Relaxed point defects in Ag2Pt3PdS8 (P2/m)

Each is one defect in a periodic cell, named by the atoms that it adds and removes. Nearby atoms may have rearranged, and its site needn't be the most stable one. Unless it was free, the lattice is the bulk crystal's, which may come from another functional.

One S vacancy (Ag8Pd4Pt12S31, charge -2, atomic moments summing to 1.6 μB), relaxed in r2SCAN+rVV10:
55
Lattice="3.148 -7.1432 6.0253 -3.148 -7.1432 -6.0253 12.4881 0 0.0599" pbc="T T T"
S 0.859 -7.143 -4.721
S 7.109 -7.037 -4.583
Ag 3.266 -7.191 -3.604
Ag 9.43 -7.113 -3.531
Pd 4.677 -3.567 -2.956
Ag -0.126 -7.132 -2.425
Ag 6.139 -7.109 -2.324
S 5.106 -12.299 -1.348
S 11.324 -12.307 -1.299
S 2.097 -10.718 -1.251
S 5.098 -9.135 -1.34
S 11.328 -9.132 -1.291
S 2.265 -7.15 -1.312
S 5.086 -5.135 -1.278
S 11.293 -5.145 -1.323
S 5.074 -2.002 -1.271
S 11.282 -2.016 -1.321
S 8.33 -10.719 -1.213
S 8.516 -7.141 -1.223
S 2.071 -3.573 -1.229
Pt 3.145 -12.478 -0.008
Pt 0.012 -10.72 -0.017
Pt 6.255 -10.714 0.026
Pt 3.134 -8.953 0.002
Pt 3.103 -5.328 0.022
Pt 9.387 -5.301 0.027
Pt 6.279 -3.564 0.017
Pt 12.462 -3.573 0.038
Pt 9.372 -1.851 0.027
Pt 3.09 -1.815 0.03
Pt 9.38 -12.468 0.064
Pt 9.38 -8.965 0.072
S 4.175 -10.713 1.247
S 10.377 -3.57 1.232
S 1.175 -12.314 1.318
S 10.444 -10.718 1.32
S 1.165 -9.126 1.332
S 4.003 -7.14 1.309
S 1.109 -5.171 1.339
S 7.452 -5.11 1.298
S 1.107 -1.969 1.347
S 7.449 -2.022 1.307
S 7.417 -12.289 1.394
S 7.419 -9.131 1.396
S 10.266 -7.244 1.437
S 3.98 -3.572 1.366
Ag 6.405 -7.084 2.402
Ag 12.591 -7.166 2.495
Pd 14.012 -10.723 3.048
Pd 7.838 -3.57 3.004
Pd 14.049 -3.573 3.062
Ag 3.022 -7.171 3.609
Ag 9.284 -7.186 3.691
S 5.415 -7.143 4.707
S 11.663 -7.154 4.802

One S vacancy (Ag8Pd4Pt12S31, charge -1, atomic moments summing to 0.8 μB), relaxed in r2SCAN+rVV10:
55
Lattice="3.148 -7.1432 6.0253 -3.148 -7.1432 -6.0253 12.4881 0 0.0599" pbc="T T T"
S 0.857 -7.144 -4.719
S 7.113 -7.071 -4.617
Ag 3.244 -7.169 -3.591
Ag 9.439 -7.125 -3.532
Pd 4.696 -3.569 -2.96
Ag -0.133 -7.12 -2.424
Ag 6.137 -7.13 -2.357
S 5.102 -12.299 -1.332
S 11.327 -12.306 -1.307
S 5.094 -9.13 -1.322
S 11.329 -9.132 -1.298
S 2.255 -7.149 -1.296
S 5.107 -5.149 -1.295
S 11.272 -5.142 -1.316
S 5.093 -1.995 -1.289
S 11.264 -2.014 -1.312
S 2.096 -10.718 -1.249
S 8.33 -10.721 -1.198
S 8.504 -7.139 -1.225
S 2.075 -3.575 -1.241
Pt 3.139 -12.476 0.002
Pt 0.011 -10.719 -0.019
Pt 6.256 -10.712 0.034
Pt 3.129 -8.958 0.013
Pt 3.122 -5.332 0.006
Pt 9.363 -5.315 0.043
Pt 12.462 -3.573 0.034
Pt 3.108 -1.815 0.015
Pt 9.344 -1.836 0.043
Pt 9.381 -12.472 0.058
Pt 9.378 -8.961 0.066
Pt 6.256 -3.564 0.057
S 10.37 -3.57 1.239
S 1.165 -12.312 1.323
S 4.178 -10.715 1.252
S 10.439 -10.719 1.31
S 1.158 -9.126 1.334
S 4.002 -7.141 1.31
S 1.135 -5.161 1.33
S 7.437 -5.118 1.334
S 4.087 -3.574 1.291
S 1.133 -1.979 1.338
S 7.432 -2.011 1.342
S 7.422 -12.292 1.396
S 7.424 -9.129 1.4
S 10.266 -7.218 1.412
Ag 6.388 -7.102 2.418
Ag 12.601 -7.154 2.494
Pd 1.571 -3.571 2.989
Pd 7.844 -3.568 3.03
Pd 14.006 -10.721 3.053
Ag 3.017 -7.177 3.609
Ag 9.273 -7.167 3.665
S 5.406 -7.147 4.724
S 11.648 -7.154 4.798

One S vacancy (Ag8Pd4Pt12S31, charge -3, atomic moments summing to 0.8 μB), loosely relaxed in r2SCAN+rVV10:
55
Lattice="3.148 -7.1432 6.0253 -3.148 -7.1432 -6.0253 12.4881 0 0.0599" pbc="T T T"
S 0.86 -7.145 -4.727
S 7.137 -6.986 -4.536
Ag 3.28 -7.199 -3.603
Ag 9.45 -7.084 -3.514
Pd 4.669 -3.565 -2.948
Ag -0.137 -7.13 -2.437
Ag 6.136 -7.095 -2.309
S 5.127 -12.297 -1.365
S 5.116 -9.137 -1.36
S 11.325 -12.311 -1.297
S 2.104 -10.718 -1.266
S 11.331 -9.133 -1.287
S 2.259 -7.148 -1.324
S 11.272 -5.154 -1.335
S 5.076 -5.131 -1.268
S 5.056 -2.008 -1.252
S 11.269 -2.005 -1.332
S 8.344 -10.721 -1.215
S 8.523 -7.165 -1.211
S 2.052 -3.574 -1.226
Pt 3.155 -12.48 -0.023
Pt 0.02 -10.723 -0.025
Pt 6.268 -10.713 0.021
Pt 3.141 -8.947 -0.014
Pt 3.08 -5.334 0.027
Pt 9.379 -5.33 0.013
Pt 6.281 -3.56 0.017
Pt 12.436 -3.576 0.028
Pt 3.065 -1.816 0.038
Pt 9.377 -1.814 0.02
Pt 9.388 -12.461 0.079
Pt 9.388 -8.972 0.085
S 4.181 -10.71 1.232
S 10.347 -3.571 1.2
S 1.192 -12.313 1.305
S 10.471 -10.72 1.34
S 1.175 -9.126 1.322
S 4.006 -7.14 1.299
S 1.082 -5.173 1.343
S 7.452 -5.112 1.281
S 1.071 -1.967 1.349
S 7.456 -2.014 1.293
S 7.423 -12.286 1.403
S 7.42 -9.13 1.403
S 3.931 -3.577 1.386
S 10.291 -7.297 1.491
Ag 6.411 -7.074 2.402
Ag 12.601 -7.185 2.506
Pd 14.036 -10.721 3.04
Pd 7.858 -3.571 2.986
Pd 14.044 -3.574 3.065
Ag 3.011 -7.171 3.588
Ag 9.277 -7.215 3.718
S 5.41 -7.143 4.699
S 11.671 -7.131 4.814

One Ag vacancy (Ag7Pd4Pt12S32, charge -1), loosely relaxed in r2SCAN+rVV10:
55
Lattice="3.148 -7.1432 6.0253 -3.148 -7.1432 -6.0253 12.4881 0 0.0599" pbc="T T T"
S 0.841 -7.139 -4.71
S 7.207 -7.139 -4.745
Ag 3.227 -7.138 -3.565
Pd 4.679 -10.7 -2.98
Pd 10.886 -10.662 -2.975
Pd 4.681 -3.584 -2.98
Pd 10.891 -3.624 -2.976
Ag -0.109 -7.15 -2.419
Ag 6.291 -7.144 -2.426
S 5.074 -12.293 -1.319
S 11.313 -12.278 -1.33
S 5.098 -9.106 -1.317
S 11.323 -9.115 -1.285
S 2.244 -7.145 -1.277
S 8.591 -7.146 -1.301
S 5.101 -5.182 -1.323
S 11.326 -5.177 -1.294
S 5.07 -1.996 -1.313
S 11.311 -2.012 -1.325
S 2.079 -10.719 -1.229
S 8.321 -10.703 -1.193
S 2.078 -3.569 -1.229
S 8.32 -3.584 -1.193
Pt 3.095 -12.476 0.023
Pt 9.378 -12.488 0.032
Pt 0.002 -10.731 -0.008
Pt 6.242 -10.712 0.038
Pt 3.121 -8.953 0.017
Pt 3.129 -5.329 0.009
Pt 9.371 -5.337 0.047
Pt 0.001 -3.555 -0.009
Pt 6.242 -3.572 0.038
Pt 3.086 -1.809 0.032
Pt 9.37 -1.796 0.04
Pt 9.362 -8.946 0.057
S 1.105 -12.385 1.342
S 4.151 -10.718 1.26
S 10.415 -10.731 1.286
S 1.163 -9.158 1.35
S 3.997 -7.138 1.316
S 1.163 -5.122 1.344
S 4.152 -3.562 1.262
S 10.416 -3.551 1.286
S 1.101 -1.899 1.347
S 7.419 -12.307 1.373
S 7.412 -9.13 1.395
S 10.238 -7.14 1.356
S 7.415 -5.149 1.388
S 7.418 -1.972 1.38
Ag 12.619 -7.14 2.446
Ag 6.366 -7.137 2.458
Ag 3.008 -7.148 3.611
Ag 9.269 -7.146 3.661
S 5.373 -7.146 4.746
S 11.645 -7.145 4.753

One Pt vacancy (Ag8Pd4Pt11S32, charge -4), relaxed in r2SCAN+rVV10:
55
Lattice="3.148 -7.1432 6.0253 -3.148 -7.1432 -6.0253 12.4881 0 0.0599" pbc="T T T"
S 0.834 -7.144 -4.685
S 7.132 -7.145 -4.7
Ag 3.183 -7.144 -3.571
Ag 9.59 -7.074 -3.533
Pd 4.599 -10.721 -2.969
Pd 10.938 -10.726 -2.888
Ag -0.245 -7.214 -2.433
Ag 6.161 -7.143 -2.396
S 5.1 -12.324 -1.324
S 11.342 -12.316 -1.26
S 2.21 -10.709 -1.335
S 5.109 -9.12 -1.324
S 2.213 -7.143 -1.266
S 8.509 -7.144 -1.282
S 5.089 -5.155 -1.336
S 11.338 -5.143 -1.332
S 5.086 -1.985 -1.325
S 11.329 -1.996 -1.312
S 8.35 -10.722 -1.184
S 11.364 -9.169 -1.235
S 2.073 -3.567 -1.241
S 8.331 -3.575 -1.206
Pt 3.107 -12.465 0.011
Pt 6.246 -10.716 0.03
Pt 3.114 -8.953 0.006
Pt 9.386 -8.965 0.049
Pt 3.12 -5.331 0.011
Pt 9.379 -5.342 0.032
Pt 0.002 -3.573 -0.001
Pt 6.246 -3.573 0.03
Pt 3.113 -1.804 0.027
Pt 9.373 -1.812 0.048
Pt 9.379 -12.48 0.052
S 4.143 -10.709 1.245
S 1.128 -12.262 1.294
S 1.151 -9.115 1.318
S 4.015 -7.128 1.307
S 10.293 -7.143 1.312
S 4.161 -3.57 1.267
S 10.418 -3.578 1.299
S 7.385 -12.311 1.383
S 10.281 -10.723 1.394
S 7.392 -9.107 1.382
S 7.406 -5.16 1.385
S 1.163 -5.15 1.371
S 1.154 -2.002 1.391
S 7.403 -1.989 1.394
Ag 12.722 -7.198 2.548
Ag 6.344 -7.143 2.49
Pd 1.555 -10.706 2.947
Pd 7.891 -10.709 3.029
Ag 2.918 -7.091 3.537
Ag 9.295 -7.145 3.594
S 11.623 -7.16 4.776
S 5.348 -7.145 4.773

One Pt vacancy (Ag8Pd4Pt11S32, charge -3, atomic moments summing to 0.8 μB), relaxed in r2SCAN+rVV10:
55
Lattice="3.148 -7.1432 6.0253 -3.148 -7.1432 -6.0253 12.4881 0 0.0599" pbc="T T T"
S 0.852 -7.146 -4.695
S 7.133 -7.142 -4.709
Ag 3.193 -7.134 -3.553
Ag 9.582 -7.082 -3.512
Pd 4.625 -10.72 -2.972
Pd 10.939 -10.721 -2.887
Ag -0.238 -7.206 -2.453
Ag 6.15 -7.154 -2.414
S 5.098 -12.318 -1.325
S 11.338 -12.32 -1.273
S 2.187 -10.713 -1.279
S 5.098 -9.127 -1.322
S 2.211 -7.146 -1.257
S 8.491 -7.142 -1.271
S 5.093 -5.164 -1.331
S 11.329 -5.147 -1.328
S 5.089 -1.98 -1.319
S 11.321 -1.998 -1.311
S 8.34 -10.719 -1.2
S 11.348 -9.15 -1.249
S 2.074 -3.569 -1.235
S 8.328 -3.574 -1.209
Pt 3.114 -12.472 0.023
Pt 9.378 -12.48 0.035
Pt 6.246 -10.716 0.03
Pt 3.115 -8.952 0.025
Pt 9.378 -8.958 0.037
Pt 3.125 -5.332 0.013
Pt 9.377 -5.338 0.031
Pt 0.002 -3.572 -0.001
Pt 6.246 -3.572 0.029
Pt 3.115 -1.808 0.028
Pt 9.367 -1.812 0.046
S 1.143 -12.281 1.308
S 4.153 -10.712 1.26
S 10.306 -10.718 1.337
S 1.154 -9.111 1.331
S 4.021 -7.131 1.309
S 10.288 -7.142 1.308
S 4.165 -3.571 1.268
S 10.418 -3.576 1.293
S 7.395 -12.305 1.382
S 7.395 -9.113 1.385
S 7.403 -5.165 1.378
S 1.17 -5.147 1.37
S 1.163 -1.998 1.386
S 7.399 -1.98 1.39
Ag 12.718 -7.184 2.547
Ag 6.348 -7.147 2.493
Pd 1.554 -10.709 2.945
Pd 7.869 -10.711 3.031
Ag 2.923 -7.104 3.538
Ag 9.293 -7.141 3.591
S 11.619 -7.157 4.775
S 5.353 -7.145 4.777

One Pt vacancy (Ag8Pd4Pt11S32, charge -1, atomic moments summing to 2.3 μB), relaxed in r2SCAN+rVV10:
55
Lattice="3.148 -7.1432 6.0253 -3.148 -7.1432 -6.0253 12.4881 0 0.0599" pbc="T T T"
S 0.83 -7.141 -4.698
S 7.129 -7.149 -4.702
Ag 3.181 -7.136 -3.561
Ag 9.558 -7.102 -3.537
Pd -1.499 -10.714 -2.89
Pd 4.604 -10.716 -2.943
Ag -0.214 -7.187 -2.429
Ag 6.162 -7.152 -2.405
S 2.302 -10.717 -1.356
S 5.098 -12.324 -1.308
S 5.103 -9.113 -1.304
S 2.214 -7.139 -1.264
S 8.514 -7.147 -1.267
S 5.094 -5.166 -1.331
S 11.318 -5.133 -1.342
S 5.094 -1.982 -1.325
S 11.311 -2.016 -1.334
S 11.371 -12.323 -1.231
S 8.345 -10.719 -1.206
S 11.379 -9.128 -1.216
S 2.076 -3.576 -1.22
S 8.323 -3.573 -1.204
Pt 3.104 -12.479 0.019
Pt 9.387 -12.479 0.038
Pt 6.246 -10.716 0.03
Pt 3.105 -8.951 0.021
Pt 9.388 -8.953 0.04
Pt 3.124 -5.333 0.018
Pt 9.376 -5.329 0.035
Pt 0.002 -3.573 0
Pt 6.246 -3.572 0.03
Pt 3.116 -1.814 0.024
Pt 9.368 -1.812 0.041
S 1.114 -12.304 1.275
S 4.146 -10.712 1.264
S 1.121 -9.109 1.29
S 3.993 -7.143 1.317
S 10.283 -7.132 1.318
S 4.168 -3.572 1.262
S 10.417 -3.569 1.28
S 7.389 -12.318 1.363
S 10.191 -10.714 1.415
S 7.394 -9.107 1.367
S 7.398 -5.163 1.384
S 1.182 -5.129 1.393
S 1.175 -2.013 1.401
S 7.398 -1.978 1.39
Ag 12.703 -7.175 2.509
Ag 6.336 -7.146 2.473
Pd 13.992 -10.718 2.95
Pd 7.889 -10.715 3.002
Ag 2.938 -7.114 3.575
Ag 9.305 -7.142 3.611
S 5.357 -7.156 4.765
S 11.647 -7.144 4.767

One interstitial S atom (Ag8Pd4Pt12S33, charge -2), loosely relaxed in r2SCAN+rVV10:
57
Lattice="3.148 -7.1432 6.0253 -3.148 -7.1432 -6.0253 12.4881 0 0.0599" pbc="T T T"
S 7.054 -7.165 -4.699
S 0.816 -7.138 -4.703
Ag 3.206 -7.165 -3.602
Ag 9.4 -7.153 -3.541
Pd 4.661 -3.587 -2.983
Ag -0.147 -7.161 -2.389
Ag 6.173 -7.189 -2.358
S 4.998 -12.338 -1.287
S 11.281 -12.294 -1.295
S 8.169 -10.798 -1.298
S 5.057 -9.153 -1.309
S 11.278 -9.149 -1.307
S 2.236 -7.145 -1.304
S 5.099 -5.185 -1.339
S 11.325 -5.125 -1.32
S 2.098 -3.573 -1.26
S 5.072 -2.006 -1.319
S 11.297 -1.967 -1.302
S 2.043 -10.718 -1.223
S 8.533 -7.139 -1.204
S 8.288 -3.56 -1.239
Pt 3.057 -12.48 0.034
Pt 3.079 -8.954 0.02
Pt 3.127 -5.335 -0.011
Pt 9.379 -5.279 0.034
Pt 6.232 -3.588 0.025
Pt 0.013 -3.548 -0.04
Pt 3.11 -1.81 0.01
Pt 9.312 -1.796 0
Pt 9.336 -12.451 0.062
Pt 6.181 -10.727 0.064
Pt 12.445 -10.71 0.052
Pt 9.436 -8.903 0.119
S 10.438 -3.461 1.243
S 4.082 -10.718 1.292
S 10.383 -10.696 1.285
S 7.444 -9.157 1.347
S 1.11 -9.097 1.332
S 3.977 -7.142 1.31
S 1.17 -5.166 1.304
S 4.155 -3.576 1.253
S 1.152 -1.972 1.337
S 1.084 -12.291 1.371
S 7.373 -12.299 1.39
S 10.305 -7.006 1.388
S 7.414 -5.158 1.369
S 7.395 -2.014 1.391
Ag 6.358 -7.184 2.402
Ag 12.649 -7.145 2.562
Pd 1.572 -3.572 2.985
Pd 14.026 -10.686 3.056
Pd 7.799 -3.593 3.056
S 10.779 -4.976 3.234
Ag 9.132 -7.231 3.573
Ag 3.011 -7.126 3.612
S 5.378 -7.151 4.723
S 11.552 -7.111 4.79

One interstitial S atom (Ag8Pd4Pt12S33, charge -1, atomic moments summing to 0.8 μB), loosely relaxed in r2SCAN+rVV10:
57
Lattice="3.148 -7.1432 6.0253 -3.148 -7.1432 -6.0253 12.4881 0 0.0599" pbc="T T T"
S 7.067 -7.177 -4.686
S 0.823 -7.132 -4.708
Ag 3.199 -7.177 -3.59
Ag 9.411 -7.149 -3.551
Pd 4.656 -3.584 -2.994
Ag 6.144 -7.185 -2.363
Ag -0.139 -7.148 -2.409
S 4.979 -12.327 -1.284
S 11.281 -12.287 -1.292
S 8.17 -10.86 -1.277
S 5.046 -9.154 -1.314
S 11.29 -9.125 -1.301
S 2.231 -7.141 -1.294
S 5.09 -5.174 -1.345
S 11.33 -5.129 -1.318
S 2.103 -3.57 -1.254
S 5.071 -2.005 -1.326
S 11.311 -1.969 -1.305
S 2.035 -10.711 -1.218
S 8.508 -7.126 -1.232
S 8.304 -3.565 -1.235
Pt 3.052 -12.473 0.038
Pt 3.08 -8.949 0.022
Pt 3.132 -5.33 -0.005
Pt 9.386 -5.292 0.034
Pt 6.24 -3.586 0.018
Pt 0.019 -3.549 -0.035
Pt 3.113 -1.807 0.014
Pt 9.329 -1.801 0.002
Pt 9.339 -12.474 0.072
Pt 6.177 -10.744 0.05
Pt 12.443 -10.702 0.058
Pt 9.385 -8.912 0.068
S 4.164 -3.572 1.248
S 10.434 -3.465 1.223
S 4.09 -10.712 1.289
S 10.368 -10.688 1.28
S 1.117 -9.099 1.341
S 7.406 -9.148 1.347
S 3.98 -7.139 1.311
S 1.183 -5.152 1.32
S 1.159 -1.971 1.342
S 1.083 -12.286 1.37
S 7.368 -12.314 1.395
S 10.3 -7.053 1.36
S 7.415 -5.161 1.365
S 7.399 -2.014 1.385
Ag 6.348 -7.164 2.415
Ag 12.674 -7.143 2.571
Pd 1.567 -3.56 2.995
Pd 14.029 -10.689 3.059
Pd 7.788 -3.592 3.05
S 10.775 -4.974 3.25
Ag 9.16 -7.211 3.585
Ag 3.021 -7.119 3.616
S 5.376 -7.146 4.732
S 11.575 -7.132 4.802

One interstitial Ag atom (Ag9Pd4Pt12S32, charge +1), loosely relaxed in r2SCAN+rVV10:
57
Lattice="3.148 -7.1432 6.0253 -3.148 -7.1432 -6.0253 12.4881 0 0.0599" pbc="T T T"
S 7.148 -7.133 -4.773
S 0.813 -7.133 -4.678
Ag 3.134 -7.13 -3.666
Ag 9.438 -7.126 -3.547
Pd -1.575 -10.705 -3.015
Ag 5.891 -7.155 -2.724
Ag -0.129 -7.137 -2.374
S 5.078 -12.294 -1.312
S 11.343 -12.294 -1.318
S 5.049 -9.139 -1.335
S 11.332 -9.131 -1.291
S 2.237 -7.137 -1.308
S 5.055 -5.148 -1.341
S 11.334 -5.143 -1.297
S 5.071 -1.986 -1.305
S 11.334 -1.982 -1.305
S 2.078 -10.721 -1.227
S 8.329 -10.701 -1.211
S 8.488 -7.14 -1.216
S 2.073 -3.551 -1.225
S 8.325 -3.575 -1.208
Pt 3.12 -12.465 0.034
Pt 9.386 -12.462 0.005
Pt 0.003 -10.715 -0.004
Pt 6.246 -10.717 0.028
Pt 3.094 -8.951 0.006
Ag 6.246 -7.147 0.031
Pt 3.103 -5.314 -0.002
Pt 9.396 -5.317 0.046
Pt -0.001 -3.555 -0.002
Pt 6.241 -3.559 0.027
Pt 3.109 -1.809 0.047
Pt 9.372 -1.811 0.018
Pt 9.392 -8.957 0.053
S 4.16 -10.697 1.261
S 10.419 -10.72 1.279
S 1.158 -9.126 1.349
S 4.003 -7.129 1.269
S 1.161 -5.137 1.343
S 4.16 -3.572 1.266
S 10.415 -3.551 1.282
S 1.159 -12.287 1.359
S 7.423 -12.29 1.356
S 7.442 -9.131 1.393
S 10.253 -7.133 1.36
S 7.439 -5.138 1.386
S 1.152 -1.976 1.369
S 7.413 -1.981 1.364
Ag 12.618 -7.128 2.424
Ag 6.615 -7.153 2.784
Pd 7.82 -10.712 3.039
Pd 7.82 -3.568 3.038
Pd 14.06 -10.705 3.07
Ag 3.057 -7.143 3.6
Ag 9.363 -7.145 3.722
S 11.682 -7.141 4.732
S 5.344 -7.139 4.825

One interstitial Pd atom (Ag8Pd5Pt12S32, charge +2), loosely relaxed in r2SCAN+rVV10:
57
Lattice="3.148 -7.1432 6.0253 -3.148 -7.1432 -6.0253 12.4881 0 0.0599" pbc="T T T"
S 0.878 -7.115 -4.813
S 7.036 -7.108 -4.617
Ag 3.098 -7.115 -3.578
Ag 9.363 -7.108 -3.618
Pd 4.653 -10.681 -2.972
Pd 10.906 -10.678 -2.937
Ag -0.349 -7.086 -2.748
Ag 6.098 -7.123 -2.311
S 5.08 -12.264 -1.34
S 11.289 -12.28 -1.268
S 5.044 -9.104 -1.298
S 11.334 -9.105 -1.251
S 8.48 -7.115 -1.262
S 5.048 -5.135 -1.308
S 11.336 -5.129 -1.266
S 5.084 -1.973 -1.337
S 11.295 -1.951 -1.254
S 2.054 -10.689 -1.231
S 8.304 -10.689 -1.16
S 2.065 -3.548 -1.235
S 8.32 -3.54 -1.17
S 2.086 -7.124 -1.14
Pt 3.114 -12.448 -0.02
Pt 6.222 -10.686 0.044
Pt 3.091 -8.938 0.046
Pt 3.103 -5.3 0.035
Pt 9.359 -5.295 0.045
Pt 6.23 -3.546 0.037
Pt 3.118 -1.789 -0.013
Pt 9.337 -12.442 0.094
Pt 12.467 -10.724 0.078
Pt 9.349 -8.931 0.052
Pd 12.461 -7.117 0.057
Pt 12.478 -3.504 0.075
Pt 9.341 -1.784 0.101
S 10.374 -7.109 1.222
S 4.149 -3.543 1.244
S 1.165 -12.279 1.345
S 4.134 -10.693 1.254
S 10.386 -10.685 1.321
S 10.397 -3.54 1.318
S 7.366 -12.269 1.412
S 1.12 -9.105 1.365
S 7.403 -9.101 1.393
S 3.971 -7.115 1.35
S 1.129 -5.112 1.353
S 7.407 -5.121 1.387
S 7.369 -1.957 1.416
S 1.171 -1.942 1.355
Ag 6.352 -7.109 2.384
Ag 12.79 -7.111 2.794
Pd 7.8 -10.691 3.052
Pd 14.052 -10.685 3.089
Ag 3.084 -7.12 3.703
Ag 9.358 -7.117 3.72
S 5.42 -7.124 4.697
S 11.596 -7.117 4.881

One interstitial Pd atom (Ag8Pd5Pt12S32, charge +1, atomic moments summing to 0.9 μB), loosely relaxed in r2SCAN+rVV10:
57
Lattice="3.148 -7.1432 6.0253 -3.148 -7.1432 -6.0253 12.4881 0 0.0599" pbc="T T T"
S 0.881 -7.115 -4.801
S 7.037 -7.109 -4.618
Ag 3.122 -7.108 -3.554
Ag 9.364 -7.105 -3.626
Pd 4.652 -10.683 -2.97
Pd 10.9 -10.681 -2.937
Ag -0.366 -7.101 -2.748
Ag 6.1 -7.119 -2.311
S 5.086 -12.272 -1.34
S 11.297 -12.275 -1.266
S 5.056 -9.107 -1.3
S 11.319 -9.095 -1.262
S 8.48 -7.117 -1.266
S 5.056 -5.128 -1.308
S 11.316 -5.135 -1.276
S 5.078 -1.965 -1.329
S 11.29 -1.958 -1.253
S 2.062 -10.683 -1.225
S 8.311 -10.698 -1.175
S 2.123 -7.124 -1.162
S 2.061 -3.553 -1.226
S 8.308 -3.53 -1.174
Pt 3.121 -12.448 -0.02
Pt 6.228 -10.69 0.041
Pt 3.105 -8.934 0.044
Pt 3.112 -5.302 0.035
Pt 9.349 -5.296 0.041
Pt 6.225 -3.54 0.042
Pt 3.108 -1.786 -0.006
Pt 9.346 -12.444 0.089
Pt 12.472 -10.706 0.075
Pt 9.342 -8.93 0.05
Pd 12.469 -7.116 0.062
Pt 12.471 -3.523 0.074
Pt 9.333 -1.783 0.103
S 10.333 -7.107 1.247
S 1.167 -12.27 1.342
S 4.146 -10.701 1.258
S 10.392 -10.679 1.313
S 4.143 -3.532 1.258
S 10.391 -3.546 1.313
S 7.374 -12.269 1.41
S 1.14 -9.093 1.365
S 7.398 -9.102 1.392
S 3.975 -7.114 1.353
S 1.141 -5.128 1.355
S 7.399 -5.12 1.387
S 1.159 -1.951 1.352
S 7.366 -1.954 1.42
Ag 6.354 -7.11 2.394
Ag 12.812 -7.116 2.814
Pd 7.801 -10.687 3.053
Pd 14.047 -10.684 3.088
Ag 3.084 -7.123 3.71
Ag 9.334 -7.123 3.666
S 5.416 -7.121 4.701
S 11.581 -7.116 4.878

One interstitial Pt atom (Ag8Pd4Pt13S32, charge +4), loosely relaxed in r2SCAN+rVV10:
57
Lattice="3.148 -7.1432 6.0253 -3.148 -7.1432 -6.0253 12.4881 0 0.0599" pbc="T T T"
S 7.034 -7.093 -4.815
S 0.848 -7.166 -4.688
Ag 9.37 -7.176 -3.761
Ag 3.174 -7.076 -3.53
Pd 10.869 -3.554 -2.921
Pd 4.068 -10.588 -2.608
Ag 6.138 -7.187 -2.492
Ag -0.031 -7.233 -2.37
S 8.557 -7.185 -1.364
S 5.136 -5.173 -1.375
S 11.518 -5.167 -1.423
S 5.093 -1.972 -1.423
S 5.01 -12.256 -1.261
S 11.334 -12.277 -1.326
S 8.23 -10.686 -1.283
S 11.313 -9.165 -1.321
S 2.167 -3.539 -1.313
S 5.047 -9.029 -1.171
S 2.275 -7.149 -1.223
S 8.423 -3.667 -1.17
S 11.337 -1.995 -1.246
S 2.147 -10.667 -1.109
Pt 9.28 -1.614 -0.199
Pt 9.337 -12.432 -0.073
Pt 9.649 -5.577 -0.103
Pt 0.108 -3.606 -0.056
Pt 6.202 -10.712 0.044
Pt 9.322 -9.008 -0.019
Pt 3.194 -5.315 -0.023
Pt 6.17 -3.537 -0.017
Pt 3.144 -1.78 -0.026
Pt 3.12 -12.471 0.108
Pt 12.442 -10.707 0.073
Pt 3.112 -8.902 0.163
S 4.15 -3.519 1.209
S 7.321 -1.837 1.224
S 7.406 -12.322 1.311
S 10.348 -10.744 1.264
S 10.178 -7.304 1.311
S 1.299 -5.146 1.286
S 1.202 -1.998 1.312
S 1.125 -12.28 1.38
S 4.163 -10.704 1.372
S 7.398 -9.157 1.353
S 1.095 -9.115 1.398
S 3.964 -7.079 1.394
Pt 8.824 -3.595 1.429
S 10.938 -4.213 1.594
S 6.948 -5.008 1.683
Ag 12.519 -7.045 2.166
Ag 6.298 -7.247 2.419
Pd 7.861 -10.744 2.977
Pd 1.644 -3.578 2.966
Ag 3.099 -7.145 3.734
Ag 9.231 -7.038 3.675
S 11.676 -6.972 4.516
S 5.425 -7.1 4.766

One interstitial Pt atom (Ag8Pd4Pt13S32, charge +2), loosely relaxed in r2SCAN+rVV10:
57
Lattice="3.148 -7.1432 6.0253 -3.148 -7.1432 -6.0253 12.4881 0 0.0599" pbc="T T T"
S 7.125 -7.136 -4.786
S 0.806 -7.13 -4.654
Ag 3.134 -7.132 -3.671
Ag 9.356 -7.133 -3.614
Pd -1.573 -10.708 -3.013
Ag 5.899 -7.132 -2.724
Ag -0.129 -7.141 -2.345
S 5.059 -12.311 -1.318
S 11.351 -12.291 -1.321
S 5.114 -9.125 -1.287
S 11.313 -9.129 -1.284
S 2.259 -7.134 -1.31
S 11.312 -5.151 -1.292
S 5.113 -5.147 -1.309
S 5.062 -1.967 -1.305
S 11.349 -1.986 -1.314
S 2.085 -10.71 -1.206
S 8.323 -10.717 -1.223
S 2.088 -3.552 -1.215
S 8.327 -3.563 -1.223
S 8.342 -7.145 -1.112
Pt 3.114 -12.467 0.049
Pt 9.382 -12.467 -0.005
Pt 6.242 -10.76 0.025
Pt 0.001 -10.707 0.001
Pt 3.127 -8.949 0.006
Pt 6.249 -7.138 0.032
Pt 3.135 -5.309 -0.006
Pt 9.368 -5.317 0.046
Pt 0.003 -3.565 -0.003
Pt 6.246 -3.516 0.023
Pt 9.379 -1.811 0.005
Pt 9.36 -8.963 0.054
Pt 3.111 -1.801 0.058
S 4.151 -7.123 1.166
S 4.162 -10.708 1.274
S 10.403 -10.717 1.272
S 1.184 -9.118 1.346
S 7.379 -9.125 1.349
S 7.371 -5.154 1.329
S 1.184 -5.143 1.339
S 4.168 -3.556 1.273
S 10.409 -3.562 1.265
S 1.148 -12.281 1.373
S 7.428 -12.305 1.354
S 10.233 -7.137 1.361
S 1.146 -1.984 1.378
S 7.43 -1.966 1.368
Ag 12.62 -7.127 2.398
Ag 6.6 -7.185 2.794
Pd 1.574 -10.704 3.013
Pd 7.814 -10.708 3.037
Pd 7.814 -3.571 3.038
Ag 3.133 -7.137 3.655
Ag 9.363 -7.143 3.722
S 11.689 -7.143 4.711
S 5.358 -7.135 4.843
